Relaxed surfaces of InGa2As3 (Cc)

Miller indices refer to the conventional cell with roughly a = 7.2 Å, b = 12.5 Å, c = 7.2 Å, beta = 109.3°. A slab's termination, or an adsorbate's site, needn't be the most stable one. Unless it was free, the lattice is the bulk crystal's, which may come from another functional.

A (101) slab (30 As, 20 Ga and 10 In atoms), relaxed in r2SCAN+rVV10 with the first 12 atoms held:
60
Lattice="11.5457 0 0 0 12.2926 0 0 0 22.7399" pbc="T T F"
As 4.302 7.287 11.268
As 10.074 11.152 11.268
Ga 2.877 1.021 11.375
In 8.652 1.057 11.374
As 4.396 2.95 11.365
As 10.169 3.196 11.365
In 2.879 5.089 11.374
Ga 8.649 5.126 11.375
Ga 8.653 9.169 11.368
Ga 2.88 9.269 11.368
As 10.04 7.151 11.471
As 4.267 11.288 11.471
As 10.21 7.312 6.877
As 4.437 11.127 6.877
As 10.352 2.936 7.085
As 4.579 3.21 7.085
As 4.468 7.176 7.14
As 10.241 11.263 7.14
In 3.247 1.027 7.641
In 9.02 5.119 7.641
Ga 3.277 9.207 7.742
Ga 9.05 9.232 7.742
Ga 9.081 1.004 7.763
Ga 3.308 5.143 7.763
As 7.156 1.12 9.205
As 1.383 5.027 9.205
In 11.472 7.215 9.223
In 5.699 11.224 9.223
Ga 11.5 3.029 9.266
Ga 5.727 3.117 9.266
Ga 5.733 7.16 9.261
Ga 11.506 11.279 9.261
As 1.352 1.013 9.43
As 7.125 5.133 9.43
As 7.245 9.101 9.35
As 1.473 9.338 9.35
As 1.396 1.128 13.329
As 7.169 5.018 13.329
As 1.466 9.115 13.379
As 7.239 9.323 13.379
As 7.099 1.01 13.516
Ga 5.717 3.05 13.47
Ga 11.49 3.097 13.47
As 1.326 5.136 13.516
In 5.708 7.189 13.503
Ga 11.485 7.182 13.507
In 11.481 11.25 13.503
Ga 5.713 11.256 13.507
Ga 9.004 0.984 15.01
Ga 3.231 5.162 15.01
Ga 3.264 9.138 14.994
Ga 9.037 9.301 14.994
In 3.314 1.036 15.073
In 9.087 5.11 15.073
As 10.342 2.902 15.646
As 4.569 3.244 15.646
As 10.302 7.345 15.67
As 4.529 11.094 15.67
As 4.357 7.148 15.795
As 10.13 11.291 15.795

A (33-1) slab (30 As, 20 Ga and 10 In atoms), relaxed in r2SCAN+rVV10 with the first 12 atoms held:
60
Lattice="7.0942 0 0 -0.0434 20.0354 0 0 0 22.7407" pbc="T T F"
As 4.499 2.463 11.282
As 6.823 5.802 11.262
Ga 2.012 6.689 11.339
In 4.387 10.024 11.344
As 4.287 12.626 11.34
Ga 4.441 0.007 11.36
Ga 6.792 3.346 11.356
As 1.913 9.154 11.356
In 6.801 13.364 11.376
Ga 2.077 16.707 11.388
As 6.846 15.966 11.456
As 2.104 19.172 11.478
As 6.513 6.059 6.973
As 6.729 15.841 6.952
As 1.92 19.157 6.951
As 4.071 2.546 7.063
As 2.01 9.449 7.085
As 4.344 12.64 7.166
In 6.404 3.557 7.647
Ga 3.985 0.212 7.707
In 1.774 6.928 7.672
Ga 1.699 16.86 7.702
Ga 4.152 10.305 7.793
Ga 6.499 13.57 7.758
Ga 5.652 6.645 9.215
As 5.695 9.124 9.231
Ga 0.916 9.986 9.231
As 0.933 12.445 9.245
Ga 3.217 13.347 9.242
In 5.6 16.653 9.216
Ga 3.301 3.327 9.282
As 3.118 15.801 9.343
As 5.471 19.264 9.293
In 0.898 20.001 9.259
As 0.969 2.58 9.4
As 3.34 5.804 9.425
As 3.297 15.828 13.335
As 5.632 19.143 13.316
As 0.806 2.433 13.365
As 3.178 5.93 13.361
In 3.287 3.32 13.489
In 5.69 6.668 13.504
As 5.701 9.28 13.503
Ga 0.941 10.023 13.491
As 0.962 12.484 13.516
Ga 3.263 13.371 13.462
Ga 5.607 16.671 13.47
Ga 0.847 19.991 13.479
Ga 6.413 13.539 14.946
Ga 6.548 3.581 15.018
Ga 1.746 6.946 14.999
Ga 4.078 10.285 14.962
In 1.664 16.927 15.045
In 4.15 0.285 15.078
As 1.962 9.285 15.613
As 4.273 12.616 15.584
As 6.464 15.858 15.64
As 1.736 19.437 15.715
As 4.43 2.758 15.829
As 6.815 5.87 15.774

A (021) slab (18 As, 12 Ga and 6 In atoms), relaxed in r2SCAN+rVV10 with the first 14 atoms held:
36
Lattice="7.0854 0 0 -1.2099 9.0762 0 0 0 27.6285" pbc="T T F"
As -0.078 7.974 11.413
In 3.541 4.876 11.693
As 6.008 4.191 12.252
In 2.375 0.987 12.398
As 4.842 0.373 13.034
Ga -0.005 6.21 13.137
Ga 5.92 2.394 13.927
As 2.299 5.684 13.856
As 1.154 1.933 14.515
Ga 3.544 7.631 14.686
As 5.863 7.007 15.097
Ga 2.371 3.821 15.471
As 4.675 3.06 15.936
In -0.001 9.038 16.215
As 1.459 8.995 7.459
In 0.088 0.095 7.642
In 5.182 6.53 8.115
As 0.271 5.153 8.239
Ga 3.454 1.578 8.953
As 5.855 1.59 9.339
Ga 1.109 7.271 9.305
As 3.421 6.843 10.007
Ga -0.056 3.622 10.102
As 2.264 2.879 10.555
Ga 4.696 8.74 10.978
As 2.459 8.288 16.687
In 5.9 5.165 17.053
Ga 4.527 1.264 17.628
As 1.397 4.625 17.629
As 6.866 0.862 18.286
Ga 2.632 6.706 18.563
Ga 1.541 2.451 18.725
As 4.838 5.927 19.344
Ga -0.808 7.862 19.354
As 3.368 1.371 19.831
As 1.412 8.087 20.278
